Relaxed structures: Pmc21 AlInN2(110) [wurtzite (10-10)] on R-3m NaLuS2(0001)

3 cells of AlInN2(110) on 8 of NaLuS2(0001), with [1-10] along [1-100]; the film is strained by +0.9% and −4.0% in the plane and +1.2% along its normal. The learned potential PET-MAD placed the film on the substrate, for up to three pairs of terminations. DFT then relaxed up to 6 Å on each side of the interface, with the rest of the substrate held and the rest of the film rigid, and the same atoms of each slab alone.

The interface (42 Al, 42 In, 24 Lu, 84 N, 24 Na and 48 S atoms), relaxed in r2SCAN+rVV10:
264
Lattice="-5.7972 -3.347 0 7.7297 -13.3882 0 0 0 53.76" pbc="T T F"
Na 3.839 -13.402 7.433
Na 1.907 -10.055 7.433
Na -0.026 -6.708 7.433
Na -1.958 -3.361 7.433
S 1.925 -14.506 8.844
S -0.008 -11.159 8.844
S 3.867 -11.154 8.802
S -1.94 -7.812 8.844
S 1.935 -7.807 8.802
S -3.872 -4.465 8.844
S 0.002 -4.46 8.802
S -1.93 -1.113 8.802
Lu 3.841 -15.63 10.33
Lu 1.908 -12.283 10.33
Lu 5.81 -12.266 10.301
Lu -0.024 -8.936 10.33
Lu 3.878 -8.919 10.301
Lu -1.957 -5.589 10.33
Lu 1.946 -5.572 10.301
Lu 0.013 -2.224 10.301
S 3.877 -13.379 11.798
S 1.944 -10.032 11.798
S 5.783 -10.048 11.804
S 0.012 -6.685 11.798
S 3.851 -6.701 11.804
S 1.918 -3.354 11.804
S -1.92 -3.338 11.798
S -0.014 -0.007 11.804
Na 1.932 -14.504 13.579
Na 0 -11.157 13.579
Na 3.865 -11.157 13.579
Na -1.932 -7.81 13.579
Na 1.932 -7.81 13.579
Na -3.865 -4.463 13.579
Na 0 -4.463 13.579
Na -1.932 -1.116 13.579
S 1.932 -12.273 15.37
S 5.797 -12.273 15.37
S 0 -8.925 15.37
S 3.865 -8.925 15.37
S -1.932 -5.578 15.37
S 1.932 -5.578 15.37
S -3.865 -2.231 15.37
S 0 -2.231 15.37
Lu 3.865 -13.388 16.849
Lu 1.932 -10.041 16.849
Lu 5.797 -10.041 16.849
Lu 0 -6.694 16.849
Lu 3.865 -6.694 16.849
Lu -1.932 -3.347 16.849
Lu 1.932 -3.347 16.849
Lu 0 0 16.849
S 1.932 -14.504 18.326
S 0 -11.157 18.326
S 3.865 -11.157 18.326
S -1.932 -7.81 18.326
S 1.932 -7.81 18.326
S -3.865 -4.463 18.326
S 0 -4.463 18.326
S -1.932 -1.116 18.326
Na 1.932 -12.273 20.118
Na 5.797 -12.273 20.118
Na 0 -8.925 20.118
Na 3.865 -8.925 20.118
Na -1.932 -5.578 20.118
Na 1.932 -5.578 20.118
Na -3.865 -2.231 20.118
Na 0 -2.231 20.118
S -1.915 -10.066 21.778
S 0.003 -6.661 21.797
S 1.978 -10.107 21.882
S -3.882 -6.639 21.858
S 1.943 -16.694 22.038
S 5.815 -10.09 21.98
S -1.998 -3.32 21.999
S 3.811 -13.419 22.103
Lu -1.942 -7.831 23.244
Lu 1.958 -7.798 23.243
Lu -0.038 -11.15 23.338
Lu 0.031 -4.465 23.347
Lu 3.871 -11.117 23.498
Lu -3.876 -4.525 23.478
Lu -1.886 -1.095 23.504
Lu 1.866 -14.504 23.566
S -0.018 -8.91 24.594
S 1.989 -5.568 24.717
S -1.868 -5.742 24.846
S 0.028 -2.277 24.838
S 5.789 -12.278 24.943
S 3.862 -8.859 24.852
S 1.772 -12.091 25.061
S -3.919 -2.29 25.18
Na 0.302 -6.894 26.16
Na -1.718 -3.637 26.319
Na 3.787 -13.188 26.418
Na 1.779 -9.243 26.422
In 0.948 -11.922 27.817
In -4.306 -2.802 27.852
In -1.865 -7.152 28.032
N -0.642 -8.86 28.086
N 1.868 -7.271 28.075
N 2.063 -13.626 28.192
N 4.443 -11.809 28.207
N -3.134 -4.57 28.167
N -0.698 -2.849 28.194
Al 3.786 -10.194 28.441
Al -1.385 -1.256 28.484
Al 1.209 -5.689 28.559
N 1.962 -10.199 28.745
In 3.842 -6.978 28.824
N 4.587 -14.699 28.912
N -0.561 -5.727 28.935
In 6.377 -11.526 28.957
N 4.909 -8.857 29.041
Al 0.943 -8.6 29.005
In 1.196 -2.479 28.963
N 7.489 -13.361 29.11
Al 3.572 -13.145 29.135
Al -1.587 -4.171 29.102
N 2.252 -4.356 29.196
In 2.199 -10.895 30.872
N 0.844 -8.282 30.906
N 3.392 -12.703 30.971
N 5.921 -10.964 31.012
Al 5.149 -9.281 30.963
In -0.35 -6.474 30.965
N 3.356 -6.518 30.956
Al 2.574 -4.835 31.024
N -1.739 -3.81 30.975
In -2.926 -2.012 30.951
N 0.767 -2.038 31.047
Al -0.008 -0.36 31.008
N 6.028 -13.879 31.789
N 3.461 -9.432 31.762
N 0.886 -4.973 31.802
In 1.99 -14.006 31.938
Al 5.006 -12.321 31.894
In -0.587 -9.555 31.924
Al 2.446 -7.872 31.863
In -3.155 -5.095 31.945
Al -0.137 -3.412 31.901
N 3.025 -15.908 32.013
N 0.456 -11.451 31.988
N -2.12 -7 32.019
N 4.835 -11.93 33.755
In 3.68 -10.107 33.797
N 2.258 -7.468 33.755
In 1.104 -5.644 33.797
N -0.319 -3.005 33.755
In -1.473 -1.182 33.797
N 1.561 -13.484 33.946
Al 0.746 -11.816 33.871
N -1.015 -9.021 33.946
Al -1.831 -7.353 33.871
N -3.592 -4.558 33.946
Al -4.407 -2.891 33.871
N 7.45 -13.079 34.698
N 4.873 -8.616 34.698
N 2.297 -4.154 34.698
In 3.457 -13.185 34.842
Al 6.426 -11.532 34.772
In 0.881 -8.723 34.842
Al 3.849 -7.069 34.772
In -1.696 -4.26 34.842
Al 1.272 -2.607 34.772
N 4.465 -15.091 34.887
N 1.889 -10.628 34.887
N -0.688 -6.166 34.887
N 6.258 -11.108 36.647
N 3.682 -6.646 36.647
N 1.105 -2.183 36.647
In 5.104 -9.285 36.689
In 2.528 -4.822 36.689
In -0.049 -0.36 36.689
N 2.985 -12.661 36.838
Al 2.17 -10.994 36.763
N 0.409 -8.199 36.838
Al -0.407 -6.531 36.763
N -2.168 -3.736 36.838
Al -2.983 -2.069 36.763
N 3.077 -15.604 37.59
N 0.5 -11.141 37.59
N -2.076 -6.679 37.59
Al 2.052 -14.057 37.663
In 4.881 -12.363 37.734
Al -0.524 -9.594 37.663
In 2.305 -7.9 37.734
Al -3.101 -5.132 37.663
In -0.272 -3.438 37.734
N 5.889 -14.269 37.779
N 3.313 -9.806 37.779
N 0.736 -5.343 37.779
N 1.885 -13.633 39.538
N -0.691 -9.17 39.538
N -3.268 -4.708 39.538
In 0.731 -11.81 39.581
In -1.845 -7.347 39.581
In -4.422 -2.885 39.581
N 4.409 -11.839 39.73
Al 3.594 -10.172 39.655
N 1.833 -7.377 39.73
Al 1.017 -5.709 39.655
N -0.744 -2.914 39.73
Al -1.559 -1.246 39.655
N 4.501 -14.782 40.481
N 1.924 -10.319 40.481
N -0.652 -5.856 40.481
Al 3.476 -13.235 40.555
In 6.305 -11.541 40.626
Al 0.9 -8.772 40.555
In 3.729 -7.078 40.626
Al -1.677 -4.309 40.555
In 1.152 -2.615 40.626
N 7.313 -13.447 40.67
N 4.737 -8.984 40.67
N 2.16 -4.521 40.67
N 3.293 -12.79 42.421
N 0.716 -8.327 42.421
N -1.86 -3.864 42.421
In 2.14 -10.96 42.499
Al 4.998 -9.355 42.54
In -0.437 -6.497 42.499
Al 2.421 -4.892 42.54
In -3.013 -2.035 42.499
Al -0.155 -0.429 42.54
N 5.828 -11.021 42.62
N 3.252 -6.559 42.62
N 0.675 -2.096 42.62
N 5.926 -13.947 43.394
Al 4.883 -12.419 43.404
N 3.349 -9.484 43.394
Al 2.307 -7.956 43.404
N 0.773 -5.021 43.394
Al -0.27 -3.494 43.404
N 2.914 -15.994 43.535
In 1.939 -14.068 43.463
N 0.337 -11.531 43.535
In -0.637 -9.605 43.463
N -2.239 -7.069 43.535
In -3.214 -5.143 43.463
N 4.667 -11.954 45.284
N 2.091 -7.491 45.284
N -0.486 -3.028 45.284
N 1.435 -13.522 45.522
Al 0.586 -11.861 45.471
In 3.585 -10.105 45.461
N -1.141 -9.059 45.522
Al -1.991 -7.398 45.471
In 1.009 -5.643 45.461
N -3.718 -4.597 45.522
Al -4.567 -2.935 45.471
In -1.568 -1.18 45.461
Al 6.346 -11.687 45.978
Al 3.77 -7.224 45.978
Al 1.193 -2.761 45.978
N 4.333 -15.146 46.296
In 3.37 -13.327 46.297
N 7.341 -13.094 46.323
N 1.757 -10.683 46.296
In 0.794 -8.865 46.297
N 4.764 -8.631 46.323
N -0.82 -6.221 46.296
In -1.783 -4.402 46.297
N 2.187 -4.168 46.323

The strained slab of Pmc21 AlInN2(110) [wurtzite (10-10)] alone (42 Al, 42 In and 84 N atoms), relaxed in r2SCAN+rVV10:
168
Lattice="-5.7972 -3.347 0 7.7297 -13.3882 0 0 0 32" pbc="T T F"
N 1.975 -13.536 6.916
In 0.882 -11.789 6.894
N 4.481 -11.761 6.872
N -0.602 -9.073 6.916
In -1.695 -7.326 6.894
N 1.904 -7.298 6.872
N -3.179 -4.61 6.915
In -4.271 -2.864 6.894
N -0.672 -2.836 6.872
Al 3.767 -10.197 7.231
Al 1.19 -5.734 7.231
Al -1.386 -1.272 7.231
N 4.587 -14.672 7.691
Al 3.578 -13.102 7.731
In 6.353 -11.486 7.74
N 2.01 -10.21 7.691
Al 1.001 -8.64 7.731
In 3.776 -7.023 7.74
N -0.566 -5.747 7.691
Al -1.575 -4.177 7.731
In 1.2 -2.56 7.74
N 7.425 -13.341 7.926
N 4.848 -8.879 7.926
N 2.272 -4.416 7.926
N 3.419 -12.722 9.675
In 2.237 -10.916 9.739
N 0.842 -8.259 9.675
In -0.34 -6.453 9.739
N -1.734 -3.797 9.675
In -2.916 -1.991 9.739
N 5.929 -10.962 9.816
Al 5.137 -9.291 9.804
N 3.352 -6.5 9.816
Al 2.561 -4.829 9.804
N 0.775 -2.037 9.816
Al -0.016 -0.366 9.804
N 6.031 -13.88 10.588
N 3.455 -9.417 10.589
N 0.878 -4.954 10.588
In 2.013 -13.994 10.711
Al 5.003 -12.328 10.665
In -0.564 -9.532 10.711
Al 2.426 -7.866 10.665
In -3.14 -5.069 10.711
Al -0.15 -3.403 10.665
N 3.029 -15.909 10.793
N 0.453 -11.446 10.793
N -2.124 -6.983 10.793
N 4.828 -11.928 12.541
N 2.252 -7.465 12.541
N -0.325 -3.002 12.541
In 3.674 -10.105 12.584
In 1.098 -5.642 12.584
In -1.479 -1.179 12.584
N 1.555 -13.481 12.733
Al 0.739 -11.813 12.658
N -1.022 -9.018 12.733
Al -1.837 -7.351 12.658
N -3.598 -4.556 12.733
Al -4.414 -2.888 12.658
N 7.444 -13.076 13.485
N 4.867 -8.614 13.485
N 2.29 -4.151 13.485
In 3.451 -13.183 13.629
Al 6.419 -11.53 13.558
In 0.874 -8.72 13.629
Al 3.843 -7.067 13.558
In -1.702 -4.257 13.629
Al 1.266 -2.604 13.558
N 4.459 -15.088 13.674
N 1.882 -10.626 13.674
N -0.694 -6.163 13.674
N 6.252 -11.106 15.433
N 3.675 -6.643 15.433
N 1.099 -2.18 15.433
Al 2.163 -10.991 15.55
In 5.098 -9.283 15.475
Al -0.413 -6.529 15.55
In 2.522 -4.82 15.475
Al -2.99 -2.066 15.55
In -0.055 -0.357 15.475
N 2.979 -12.659 15.625
N 0.402 -8.196 15.625
N -2.174 -3.733 15.625
N 3.07 -15.601 16.376
Al 2.046 -14.055 16.45
N 0.494 -11.139 16.376
Al -0.531 -9.592 16.45
N -2.083 -6.676 16.376
Al -3.107 -5.129 16.45
In 4.875 -12.361 16.521
In 2.298 -7.898 16.521
In -0.278 -3.435 16.521
N 5.883 -14.266 16.565
N 3.306 -9.804 16.565
N 0.73 -5.341 16.565
N 1.879 -13.631 18.325
N -0.698 -9.168 18.325
N -3.274 -4.705 18.325
In 0.725 -11.807 18.367
Al 3.587 -10.169 18.441
In -1.852 -7.345 18.367
Al 1.011 -5.707 18.441
In -4.428 -2.882 18.367
Al -1.566 -1.244 18.441
N 4.403 -11.837 18.516
N 1.826 -7.374 18.516
N -0.75 -2.911 18.516
N 4.494 -14.779 19.268
Al 3.47 -13.232 19.341
N 1.918 -10.317 19.268
Al 0.893 -8.77 19.341
N -0.659 -5.854 19.268
Al -1.683 -4.307 19.341
In 6.299 -11.538 19.412
In 3.722 -7.076 19.412
In 1.146 -2.613 19.412
N 7.307 -13.444 19.457
N 4.73 -8.982 19.457
N 2.154 -4.519 19.457
N 3.286 -12.787 21.208
N 0.71 -8.324 21.208
N -1.867 -3.862 21.208
In 2.133 -10.957 21.285
Al 4.992 -9.352 21.326
In -0.443 -6.495 21.285
Al 2.415 -4.889 21.326
In -3.02 -2.032 21.285
Al -0.162 -0.427 21.326
N 5.822 -11.019 21.406
N 3.245 -6.556 21.406
N 0.669 -2.093 21.406
In 1.933 -14.066 22.25
N 5.919 -13.944 22.18
Al 4.877 -12.416 22.19
In -0.644 -9.603 22.25
N 3.343 -9.482 22.18
Al 2.3 -7.954 22.19
In -3.22 -5.14 22.25
N 0.766 -5.019 22.18
Al -0.276 -3.491 22.19
N 2.908 -15.991 22.322
N 0.331 -11.529 22.322
N -2.246 -7.066 22.322
N 4.661 -11.951 24.07
N 2.084 -7.489 24.07
N -0.492 -3.026 24.07
In 3.579 -10.103 24.248
In 1.002 -5.64 24.248
In -1.574 -1.177 24.248
N 1.429 -13.52 24.308
Al 0.58 -11.858 24.257
N -1.148 -9.057 24.308
Al -1.997 -7.395 24.257
N -3.724 -4.594 24.308
Al -4.573 -2.933 24.257
Al 6.34 -11.684 24.765
Al 3.763 -7.221 24.765
Al 1.187 -2.759 24.765
N 4.327 -15.143 25.083
In 3.364 -13.325 25.083
N 7.334 -13.091 25.11
N 1.75 -10.681 25.083
In 0.787 -8.862 25.083
N 4.758 -8.628 25.11
N -0.826 -6.218 25.083
In -1.789 -4.399 25.083
N 2.181 -4.165 25.11
